Relaxed surfaces of GaCuMg2S4 (Pmn21)

Miller indices refer to the conventional cell with roughly a = 7.9 Å, b = 6.8 Å, c = 6.4 Å. A slab's termination, or an adsorbate's site, needn't be the most stable one. Unless it was free, the lattice is the bulk crystal's, which may come from another functional.

A (110) slab (6 Cu, 6 Ga, 12 Mg and 24 S atoms), relaxed in r2SCAN:
48
Lattice="6.345 0 0 0 10.2559 0 0 0 28.6655" pbc="T T F"
S 0.876 9.702 7.137
S 3.877 7.17 7.563
Cu 2.967 9.222 7.756
Mg 6.129 7.803 8.009
S 0.7 2.933 8.339
S 4.104 0.7 8.716
Mg 3.035 2.834 8.724
Ga 0.098 0.781 8.758
Ga 3.21 6.599 9.624
S 0.922 6.606 9.754
Mg 0.023 4.4 10.156
S 3.921 4.47 10.209
Mg 3.201 10.194 10.88
S 0.741 10.25 10.858
S 4.065 7.965 11.264
Cu 0.036 8.055 11.338
Cu 3.184 3.647 12.278
S 0.875 3.737 12.34
Mg 0.018 1.486 12.662
S 3.905 1.458 12.685
Mg 3.191 7.288 13.43
S 0.735 7.268 13.455
Ga 0.022 5.135 13.927
S 4.083 5.077 13.873
Ga 3.194 0.697 14.738
S 0.91 0.754 14.792
Mg 0.019 8.8 15.235
S 3.907 8.82 15.211
Mg 3.19 4.346 16.003
S 0.733 4.374 15.98
S 4.048 2.094 16.326
Cu 0.012 2.185 16.388
Cu 3.208 8.033 17.327
S 0.893 8.123 17.402
S 3.913 5.838 17.807
Mg 0.028 5.894 17.785
S 0.748 1.362 18.456
Mg 3.195 1.432 18.509
S 4.094 9.482 18.911
Ga 0.038 9.489 19.041
Mg 6.207 2.998 19.941
S 0.931 5.132 19.95
Ga 3.27 5.05 19.907
S 3.873 2.899 20.326
Mg 2.957 8.285 20.656
Cu 6.14 6.866 20.909
S 0.705 8.918 21.103
S 4.049 6.385 21.529

A (010) slab (4 Cu, 4 Ga, 8 Mg and 16 S atoms), relaxed in r2SCAN:
32
Lattice="6.345 0 0 0 7.7603 0 0 0 25.7645" pbc="T T F"
S 3.934 3.88 6.975
S 4.066 0 7.184
Cu 5.957 3.88 7.843
Ga 6.122 0 7.861
Mg 3.275 2.048 8.265
Mg 3.275 5.712 8.265
S 0.75 1.953 8.36
S 0.75 5.807 8.36
S 3.928 1.955 10.68
S 3.928 5.806 10.68
Mg 0.037 1.958 10.754
Mg 0.037 5.802 10.754
Ga 3.249 3.88 11.73
Cu 3.222 0 11.756
S 0.911 0 11.9
S 0.961 3.88 11.867
S 4.134 0 13.898
S 4.083 3.88 13.864
Ga 0.077 0 14.034
Cu 0.05 3.88 14.008
Mg 3.21 1.922 15.011
Mg 3.21 5.838 15.011
S 0.756 1.925 15.084
S 0.756 5.835 15.084
S 3.923 1.927 17.405
S 3.923 5.833 17.405
Mg 0.103 1.832 17.5
Mg 0.103 5.928 17.5
Cu 2.784 0 17.922
Ga 2.949 3.88 17.904
S 0.893 3.88 18.581
S 0.762 0 18.79

A (100) slab (4 Cu, 4 Ga, 8 Mg and 16 S atoms), relaxed in r2SCAN with the first 16 atoms held:
32
Lattice="6.345 0 0 0 6.7053 0 0 0 27.9213" pbc="T T F"
S 0.713 2.178 11.04
Mg 3.168 2.179 11.07
S 3.885 4.528 11.082
Mg 6.341 4.526 11.052
S 4.032 0.983 13.001
Cu 6.344 1.098 13.001
Ga 3.175 5.575 13.001
S 0.89 5.656 13.001
Mg 3.168 2.179 14.932
S 3.885 4.528 14.92
Mg 6.341 4.526 14.95
S 0.713 2.178 14.962
S 4.062 1.05 16.881
Ga 0.002 1.131 16.881
Cu 3.171 5.608 16.881
S 0.859 5.722 16.881
S 3.789 4.72 6.948
S 0.663 2.178 7.207
Mg 3.001 2.611 7.549
Mg 6.032 4.375 7.471
Cu 3.227 5.489 9.034
S 4.027 1.051 9.089
Ga 6.325 1.139 9.113
S 0.854 5.725 9.095
S 0.752 2.176 18.775
S 3.929 4.492 18.786
Mg 3.224 2.155 18.905
Mg 0.048 4.544 18.89
Cu 6.191 0.666 20.224
Ga 2.965 5.871 20.283
S 4.06 0.966 20.846
S 0.906 5.531 20.925

A (120) slab (8 Cu, 8 Ga, 16 Mg and 32 S atoms), relaxed in r2SCAN:
64
Lattice="6.345 0 0 0 16.9071 0 0 0 26.2425" pbc="T T F"
S 4.051 14.628 7.113
S 0.666 16.856 7.441
Ga 6.116 14.873 7.807
S 3.895 4.316 7.9
Mg 2.996 16.601 7.919
S 0.945 6.882 8.3
S 3.986 10.962 8.403
Mg 6.111 4.865 8.576
Cu 3.044 6.234 8.743
Mg 3.268 13.102 8.925
S 0.737 13.278 8.992
Cu 5.985 11.259 9.269
Mg 0.015 0.965 9.638
S 3.925 0.975 9.659
Ga 3.218 3.215 9.72
S 0.932 3.159 9.832
S 4.158 7.546 10.223
Ga 0.119 7.64 10.24
Mg 3.282 9.825 10.336
S 0.801 9.817 10.552
S 3.898 14.209 11.087
Mg 0.01 14.236 11.199
Cu 3.192 16.42 11.341
S 0.876 16.499 11.458
S 4.082 3.984 11.692
Cu 0.053 4.032 11.813
S 0.785 6.258 12.007
Mg 3.238 6.252 12.057
S 3.915 10.687 12.637
Mg 0.027 10.662 12.702
Ga 3.219 12.85 12.835
S 0.932 12.912 12.969
S 4.105 0.433 13.274
Ga 0.047 0.495 13.407
Mg 3.2 2.683 13.54
S 0.743 2.659 13.605
Mg 0.065 7.093 14.186
S 3.957 7.087 14.236
Cu 3.226 9.313 14.429
S 0.909 9.362 14.551
S 4.049 13.753 14.784
Cu 0.019 13.832 14.901
Mg 3.183 16.016 15.043
S 0.725 16.043 15.156
S 3.974 3.529 15.69
Mg 0.109 3.52 15.906
Ga 3.292 5.705 16.002
S 0.985 5.799 16.019
S 4.104 10.186 16.41
Ga 0.046 10.13 16.523
S 0.752 12.37 16.584
Mg 3.187 12.38 16.604
Cu 2.813 2.086 16.974
S 3.909 0.067 17.251
Mg 0.096 0.243 17.318
Cu 6.216 7.111 17.5
Mg 2.938 8.48 17.667
S 0.814 2.383 17.839
S 4.118 6.463 17.942
S 0.723 9.03 18.343
Mg 6.169 13.652 18.323
Ga 2.944 15.38 18.436
S 3.839 13.396 18.802
S 0.878 15.624 19.129
